Relaxed structures from a DFT study of SiHMe3 adsorbed on Si0.5Ge0.5(100)-(2×1), with one H on each dimer atom

They can include metastable forms and reference structures, such as a clean host or a free molecule. Learned potentials proposed many of the starting structures, and made any amorphous part.

A slab (C3Ge28H34Si29), relaxed in r2SCAN+rVV10 with the first 32 atoms held:
94
Lattice="11.0667 0 0 0 11.0667 0 0 0 32" pbc="T T F"
H 3.598 0.842 5.015
H 9.121 0.841 5.006
H 4.704 1.916 5.021
H 10.257 1.954 5.036
H 0.807 3.582 5.037
H 6.372 3.599 5.017
H 1.93 4.685 5.029
H 7.483 4.721 5.046
H 9.133 6.326 5.044
H 3.584 6.371 5
H 4.724 7.489 5.036
H 10.237 7.505 5.044
H 0.831 9.102 5.049
H 6.342 9.119 5.042
H 1.928 10.234 5.017
H 7.467 10.225 5.018
Ge 2.767 0 5.959
Ge 8.3 0 5.959
Si 0 2.767 5.959
Ge 5.533 2.767 5.959
Ge 2.767 5.533 5.959
Si 8.3 5.533 5.959
Si 0 8.3 5.959
Si 5.533 8.3 5.959
Si 1.383 1.383 7.343
Ge 6.917 1.383 7.343
Si 4.15 4.15 7.343
Ge 9.683 4.15 7.343
Si 1.383 6.917 7.343
Si 6.917 6.917 7.343
Ge 4.15 9.683 7.343
Ge 9.683 9.683 7.343
Si 2.724 2.807 8.676
Si 0.051 5.512 8.704
Ge 5.533 5.533 8.72
Ge 2.753 8.277 8.741
Si 8.259 8.303 8.689
Si 5.55 11.047 8.715
Ge 11.065 0.045 8.76
Ge 8.333 2.741 8.786
Ge 4.119 1.385 9.986
Ge 9.667 6.9 9.988
Si 1.368 4.128 10.138
Si 6.933 4.163 10.059
Si 1.395 9.7 10.054
Si 9.717 1.4 10.228
Ge 4.159 6.915 10.221
Ge 6.907 9.667 10.169
Ge 5.534 2.778 11.367
Si 8.28 5.542 11.355
Ge 11.056 8.323 11.364
Si 2.768 11.055 11.351
Si 0.037 2.765 11.583
Ge 2.728 5.49 11.622
Si 5.535 8.302 11.634
Ge 8.344 11.062 11.632
Si 1.46 1.283 12.82
Si 6.985 6.837 12.837
Si 4.081 9.77 12.829
Ge 6.833 1.439 12.929
Ge 9.63 4.239 12.853
Ge 1.287 6.985 12.936
Si 9.783 9.612 12.908
Ge 4.224 4.076 12.956
Si 5.003 0.446 14.099
Ge 3.269 2.162 14.134
Si 6.065 5.08 14.114
Si 10.51 6.063 14.127
Ge 8.788 7.791 14.109
Ge 2.269 8.876 14.123
Si 0.512 10.59 14.072
Ge 7.775 3.325 14.163
H 5.349 0.033 15.491
H 5.729 5.505 15.503
H 10.817 5.683 15.534
H 8.365 8.157 15.541
H 0.169 11.004 15.466
H 2.854 2.465 15.579
H 8.185 2.984 15.606
H 2.679 8.545 15.566
H 2.448 5.191 15.722
H 1.199 2.787 17.154
H 11.063 4.077 17.195
Si 2.304 5.026 17.203
H 4.28 3.526 17.43
H 0.925 7.079 17.496
C 0.97 3.766 17.579
H 4.72 5.201 17.766
H 2.629 7.418 17.803
C 3.94 4.449 17.905
C 1.837 6.679 17.946
H 0.875 3.642 18.661
H 3.849 4.258 18.977
H 1.663 6.581 19.02

A slab (C3Ge28H34Si29), relaxed in r2SCAN+rVV10 with the first 32 atoms held:
94
Lattice="11.0667 0 0 0 11.0667 0 0 0 32" pbc="T T F"
H 3.598 0.842 5.015
H 9.121 0.841 5.006
H 4.704 1.916 5.021
H 10.257 1.954 5.036
H 0.807 3.582 5.037
H 6.372 3.599 5.017
H 1.93 4.685 5.029
H 7.483 4.721 5.046
H 9.133 6.326 5.044
H 3.584 6.371 5
H 4.724 7.489 5.036
H 10.237 7.505 5.044
H 0.831 9.102 5.049
H 6.342 9.119 5.042
H 1.928 10.234 5.017
H 7.467 10.225 5.018
Ge 2.767 0 5.959
Ge 8.3 0 5.959
Si 0 2.767 5.959
Ge 5.533 2.767 5.959
Ge 2.767 5.533 5.959
Si 8.3 5.533 5.959
Si 0 8.3 5.959
Si 5.533 8.3 5.959
Si 1.383 1.383 7.343
Ge 6.917 1.383 7.343
Si 4.15 4.15 7.343
Ge 9.683 4.15 7.343
Si 1.383 6.917 7.343
Si 6.917 6.917 7.343
Ge 4.15 9.683 7.343
Ge 9.683 9.683 7.343
Si 2.725 2.808 8.674
Si 0.051 5.513 8.702
Ge 5.533 5.534 8.722
Ge 2.753 8.278 8.742
Si 8.258 8.303 8.688
Si 5.549 11.047 8.714
Ge 11.064 0.045 8.761
Ge 8.332 2.741 8.787
Ge 4.119 1.386 9.984
Ge 9.666 6.901 9.985
Si 1.371 4.132 10.135
Si 6.932 4.163 10.061
Si 1.395 9.701 10.056
Si 9.714 1.398 10.229
Ge 4.162 6.92 10.223
Ge 6.904 9.665 10.169
Ge 5.532 2.777 11.367
Si 8.281 5.545 11.354
Ge 11.053 8.322 11.364
Si 2.769 11.058 11.353
Si 0.039 2.768 11.573
Ge 2.731 5.495 11.622
Si 5.536 8.306 11.644
Ge 8.338 11.056 11.632
Si 1.459 1.293 12.813
Ge 9.637 4.24 12.844
Si 6.993 6.838 12.844
Si 4.08 9.779 12.838
Ge 6.827 1.435 12.928
Ge 1.288 6.988 12.935
Si 9.777 9.608 12.908
Ge 4.226 4.079 12.956
Si 4.993 0.46 14.112
Ge 3.255 2.18 14.145
Ge 7.788 3.316 14.148
Si 6.081 5.066 14.106
Si 10.525 6.048 14.135
Ge 8.8 7.781 14.123
Ge 2.253 8.893 14.115
Si 0.501 10.604 14.06
H 5.344 0.046 15.502
H 5.771 5.463 15.508
H 10.856 5.639 15.53
H 0.16 11.016 15.454
H 2.817 2.516 15.578
H 8.193 2.98 15.593
H 8.373 8.151 15.552
H 2.633 8.582 15.568
H 3.079 5.877 15.764
Si 3.252 6.038 17.243
H 5.497 7.129 17.151
H 4.217 8.341 17.23
H 4.738 4.056 17.497
H 1.209 7.437 17.513
C 4.529 7.362 17.599
H 3.059 3.629 17.826
H 0.859 5.742 17.851
C 3.814 4.405 17.963
C 1.603 6.53 17.98
H 4.677 7.447 18.679
H 3.999 4.502 19.036
H 1.703 6.722 19.051
